Relaxed structures: Zr5P2Se4

In Zr5P2Se4, one Zr atom in 15 (site 1 of 3) was replaced by Sc, Hf or Pb. All runs used one cell of 33 atoms, in which the atoms and the lattice relaxed.

Zr5P2Se4 (C2/m), relaxed in r2SCAN+D3(BJ):
{"group": "C2/m", "cell": {"a": 6.38, "b": 3.683, "c": 19.467, "beta": 96.27}, "sites": [["P", "4i", 0.2466, 0, 0.7397], ["Se", "4i", 0.1367, 0.5, 0.91], ["Se", "4i", 0.141, 0, 0.4228], ["Zr", "2a", 0, 0, 0], ["Zr", "4i", 0.0538, 0.5, 0.6616], ["Zr", "4i", 0.0623, 0, 0.1871]]}

Zr5P2Se4 (C2/m), relaxed in HSE06+D3(BJ):
{"group": "C2/m", "cell": {"a": 6.249, "b": 3.607, "c": 19.15, "beta": 96.24}, "sites": [["P", "4i", 0.2456, 0, 0.7369], ["Se", "4i", 0.1363, 0.5, 0.9089], ["Se", "4i", 0.1428, 0, 0.4283], ["Zr", "2a", 0, 0, 0], ["Zr", "4i", 0.0526, 0.5, 0.6581], ["Zr", "4i", 0.0627, 0, 0.1882]]}

Sc substituting for Zr (site 1 of 3) in Zr5P2Se4 (C2/m), 1 in 15, relaxed in r2SCAN+D3(BJ):
{"group": "C2/m", "cell": {"a": 6.395, "b": 11.075, "c": 19.392, "beta": 96.32}, "sites": [["P", "4i", 0.247, 0, 0.7402], ["P", "8j", 0.2463, 0.3331, 0.7401], ["Sc", "2a", 0, 0, 0], ["Se", "4i", 0.1392, 0.5, 0.9109], ["Se", "4i", 0.1412, 0, 0.4228], ["Se", "8j", 0.1358, 0.1655, 0.9109], ["Se", "8j", 0.1412, 0.3333, 0.4228], ["Zr", "4g", 0, 0.3333, 0], ["Zr", "4i", 0.0538, 0.5, 0.6618], ["Zr", "4i", 0.0625, 0, 0.187], ["Zr", "8j", 0.0536, 0.1666, 0.6618], ["Zr", "8j", 0.0622, 0.3333, 0.1863]]}

Sc substituting for Zr (site 1 of 3) in Zr5P2Se4 (C2/m), 1 in 15, relaxed in rVV10:
{"group": "C2/m", "cell": {"a": 6.477, "b": 11.217, "c": 19.614, "beta": 96.33}, "sites": [["P", "4i", 0.2466, 0, 0.7387], ["P", "8j", 0.2459, 0.3331, 0.7387], ["Sc", "2a", 0, 0, 0], ["Se", "4i", 0.1392, 0.5, 0.9102], ["Se", "4i", 0.1417, 0, 0.4245], ["Se", "8j", 0.1354, 0.1654, 0.9102], ["Se", "8j", 0.1417, 0.3333, 0.4244], ["Zr", "4g", 0, 0.3333, 0], ["Zr", "4i", 0.0536, 0.5, 0.6608], ["Zr", "4i", 0.063, 0, 0.1887], ["Zr", "8j", 0.0534, 0.1666, 0.6609], ["Zr", "8j", 0.0627, 0.3333, 0.188]]}

Sc substituting for Zr (site 1 of 3) in Zr5P2Se4 (C2/m), 1 in 15, relaxed in HSE06+D3(BJ):
{"group": "C2/m", "cell": {"a": 6.262, "b": 10.846, "c": 19.089, "beta": 96.29}, "sites": [["P", "4i", 0.2461, 0, 0.7372], ["P", "8j", 0.2452, 0.333, 0.7371], ["Sc", "2a", 0, 0, 0], ["Se", "4i", 0.1389, 0.5, 0.9097], ["Se", "4i", 0.1431, 0, 0.4284], ["Se", "8j", 0.1354, 0.1655, 0.9097], ["Se", "8j", 0.1431, 0.3333, 0.4284], ["Zr", "4g", 0, 0.3333, 0], ["Zr", "4i", 0.0525, 0.5, 0.6581], ["Zr", "4i", 0.063, 0, 0.1882], ["Zr", "8j", 0.0523, 0.1666, 0.6582], ["Zr", "8j", 0.0624, 0.3333, 0.1874]]}

Hf substituting for Zr (site 1 of 3) in Zr5P2Se4 (C2/m), 1 in 15, relaxed in r2SCAN+D3(BJ):
{"group": "C2/m", "cell": {"a": 6.373, "b": 11.036, "c": 19.468, "beta": 96.27}, "sites": [["Hf", "2a", 0, 0, 0], ["P", "4i", 0.247, 0, 0.7399], ["P", "8j", 0.2464, 0.3331, 0.7399], ["Se", "4i", 0.1398, 0.5, 0.9109], ["Se", "4i", 0.1411, 0, 0.4228], ["Se", "8j", 0.1356, 0.1652, 0.9108], ["Se", "8j", 0.141, "1/3", 0.4228], ["Zr", "4g", 0, 0.3332, 0], ["Zr", "4i", 0.0539, 0.5, 0.6617], ["Zr", "4i", 0.0624, 0, 0.1871], ["Zr", "8j", 0.0537, 0.1666, 0.6617], ["Zr", "8j", 0.0622, 0.3333, 0.1868]]}

Hf substituting for Zr (site 1 of 3) in Zr5P2Se4 (C2/m), 1 in 15, relaxed in rVV10:
{"group": "C2/m", "cell": {"a": 6.454, "b": 11.176, "c": 19.705, "beta": 96.27}, "sites": [["Hf", "2a", 0, 0, 0], ["P", "4i", 0.2465, 0, 0.7384], ["P", "8j", 0.2459, 0.3331, 0.7384], ["Se", "4i", 0.1393, 0.5, 0.91], ["Se", "4i", 0.1416, 0, 0.4245], ["Se", "8j", 0.1354, 0.1654, 0.91], ["Se", "8j", 0.1416, 0.3333, 0.4245], ["Zr", "4g", 0, 0.3333, 0], ["Zr", "4i", 0.0535, 0.5, 0.6607], ["Zr", "4i", 0.0629, 0, 0.1889], ["Zr", "8j", 0.0534, 0.1666, 0.6607], ["Zr", "8j", 0.0628, "1/3", 0.1886]]}

Hf substituting for Zr (site 1 of 3) in Zr5P2Se4 (C2/m), 1 in 15, relaxed in HSE06+D3(BJ):
{"group": "C2/m", "cell": {"a": 6.244, "b": 10.813, "c": 19.142, "beta": 96.24}, "sites": [["Hf", "2a", 0, 0, 0], ["P", "4i", 0.246, 0, 0.7368], ["P", "8j", 0.2454, 0.3332, 0.7368], ["Se", "4i", 0.1384, 0.5, 0.9094], ["Se", "4i", 0.1429, 0, 0.4286], ["Se", "8j", 0.1355, 0.1657, 0.9094], ["Se", "8j", 0.1429, 0.3333, 0.4285], ["Zr", "4g", 0, 0.3333, 0], ["Zr", "4i", 0.0527, 0.5, 0.658], ["Zr", "4i", 0.0627, 0, 0.1884], ["Zr", "8j", 0.0525, 0.1666, 0.658], ["Zr", "8j", 0.0626, 0.3333, 0.1881]]}

Pb substituting for Zr (site 1 of 3) in Zr5P2Se4 (C2/m), 1 in 15, relaxed in r2SCAN+D3(BJ):
{"group": "C2/m", "cell": {"a": 6.439, "b": 11.15, "c": 19.588, "beta": 96.28}, "sites": [["P", "4i", 0.2444, 0, 0.7365], ["P", "8j", 0.2462, 0.3339, 0.7366], ["Pb", "2a", 0, 0, 0], ["Se", "4i", 0.1171, 0.5, 0.9028], ["Se", "4i", 0.1412, 0, 0.4235], ["Se", "8j", 0.1411, 0.3333, 0.4238], ["Se", "8j", 0.1429, 0.1753, 0.9028], ["Zr", "4g", 0, 0.3334, 0], ["Zr", "4i", 0.0526, 0.5, 0.6594], ["Zr", "4i", 0.0634, 0, 0.1907], ["Zr", "8j", 0.0535, 0.1668, 0.6594], ["Zr", "8j", 0.0635, 0.3335, 0.1907]]}

Pb substituting for Zr (site 1 of 3) in Zr5P2Se4 (C2/m), 1 in 15, relaxed in rVV10:
{"group": "C2/m", "cell": {"a": 6.523, "b": 11.295, "c": 19.816, "beta": 96.31}, "sites": [["P", "4i", 0.2434, 0, 0.7348], ["P", "8j", 0.2454, 0.3339, 0.7349], ["Pb", "2a", 0, 0, 0], ["Se", "4i", 0.1154, 0.5, 0.9016], ["Se", "4i", 0.1422, 0, 0.4253], ["Se", "8j", 0.1422, 0.3333, 0.4257], ["Se", "8j", 0.143, 0.1759, 0.9016], ["Zr", "4g", 0, 0.3334, 0], ["Zr", "4i", 0.0517, 0.5, 0.6582], ["Zr", "4i", 0.0643, 0, 0.1924], ["Zr", "8j", 0.0528, 0.1669, 0.6582], ["Zr", "8j", 0.0644, 0.3335, 0.1927]]}

Pb substituting for Zr (site 1 of 3) in Zr5P2Se4 (C2/m), 1 in 15, relaxed in HSE06+D3(BJ):
{"group": "C2/m", "cell": {"a": 6.312, "b": 10.93, "c": 19.256, "beta": 96.27}, "sites": [["P", "4i", 0.2433, 0, 0.7337], ["P", "8j", 0.2451, 0.3338, 0.7338], ["Pb", "2a", 0, 0, 0], ["Se", "4i", 0.1173, 0.5, 0.902], ["Se", "4i", 0.1432, 0, 0.4289], ["Se", "8j", 0.1424, 0.1752, 0.9019], ["Se", "8j", 0.1432, 0.3332, 0.4294], ["Zr", "4g", 0, 0.3334, 0], ["Zr", "4i", 0.0508, 0.5, 0.6559], ["Zr", "4i", 0.0636, 0, 0.1914], ["Zr", "8j", 0.0523, 0.1668, 0.656], ["Zr", "8j", 0.064, 0.3338, 0.1919]]}
